Relaxed structures from a DFT study of the aqueous cleavage of the Ge-O bond of Ge(OH)3-OSiH3 (a cluster model of SiGe's oxide) by water (helped by NH3); 3 further explicit waters

They can include metastable forms and fragments. Learned potentials proposed many of the starting structures.

The reactants' complex (1 Ge, 17 H, 1 N, 8 O and 1 Si atoms, singlet), relaxed in B3LYP-D4 in a continuum of water:
28
pbc="F F F"
O -0.46 1.73 0.362
Ge 0.294 1.479 -1.162
O -0.188 2.595 -2.481
O 2.066 1.601 -1.235
O -0.124 -0.187 -1.755
Si -0.895 -0.75 -3.102
O 0.964 0.895 2.409
N -2.24 -0.157 0.955
O -0.196 -1.563 2.376
O 1.128 -2.05 -0.044
O 2.962 -0.088 0.732
H 0.423 1.29 1.652
H -1.108 2.887 -2.389
H 2.48 1.014 -0.548
H -2.253 -0.161 -3.221
H -0.127 -0.433 -4.332
H -1.008 -2.221 -2.956
H 0.968 1.55 3.121
H 2.406 0.302 1.443
H -1.571 0.644 0.673
H -3.029 0.202 1.5
H -1.695 -0.83 1.528
H 0.257 -0.706 2.579
H -0.158 -2.094 3.186
H 0.632 -1.999 0.803
H 0.643 -1.454 -0.653
H 2.43 -0.866 0.439
H -2.6 -0.629 0.12

The products' complex (1 Ge, 17 H, 1 N, 8 O and 1 Si atoms, singlet), relaxed in B3LYP-D4 in a continuum of water:
28
pbc="F F F"
O 0.62 -1.722 -2.952
Ge 1.09 -0.462 -1.778
O -0.334 0.405 -1.164
O 2.15 0.68 -2.611
O -1.549 -0.959 0.647
Si -3.15 -1.186 0.693
O 0.284 -2.825 0.884
N -0.1 0.461 2.378
O 0.427 2.498 0.392
O 2.823 2.722 -0.938
O 2.006 -1.278 -0.503
H -0.028 -1.399 -3.599
H -0.854 -0.152 -0.477
H 2.42 1.441 -2.031
H -3.837 -0.593 -0.494
H -3.515 -2.635 0.72
H -3.774 -0.566 1.902
H 0.033 -3.605 0.368
H -0.484 -2.182 0.791
H 0.16 1.312 1.843
H -0.592 0.726 3.236
H 0.748 -0.059 2.626
H -0.184 3.249 0.345
H 0.071 1.82 -0.241
H 1.982 2.771 -0.42
H -0.729 -0.142 1.75
H 1.424 -1.895 0.023
H 2.891 3.576 -1.392

An intermediate (1 Ge, 17 H, 1 N, 8 O and 1 Si atoms, singlet), relaxed in B3LYP-D4 in a continuum of water:
28
pbc="F F F"
O 1.193 -0.7 -2.144
Ge 1.128 -0.526 -0.258
O 2.833 -1.112 -0.039
O -0.257 -1.708 -0.182
O 1.012 -0.279 1.625
Si 2.203 0.025 2.709
O -0.857 0.367 -3.527
N -1.976 1.504 0.221
O 0.784 1.253 -0.47
O -1.522 0.011 2.578
O -2.482 -0.677 -1.527
H 1.291 -1.626 -2.41
H 3.248 -1.25 -0.905
H -0.498 -1.874 0.743
H 1.558 0.519 3.955
H 2.985 -1.191 3.054
H 3.149 1.068 2.232
H -0.069 -0.034 -3.067
H -0.879 -0.049 -4.402
H -1.986 1.086 1.177
H -0.98 1.661 -0.037
H -2.359 0.801 -0.451
H -1.466 0.443 3.443
H 0.827 1.481 -1.413
H -2.511 2.375 0.193
H -0.581 -0.108 2.286
H -1.753 -1.143 -1.056
H -2.034 -0.318 -2.327
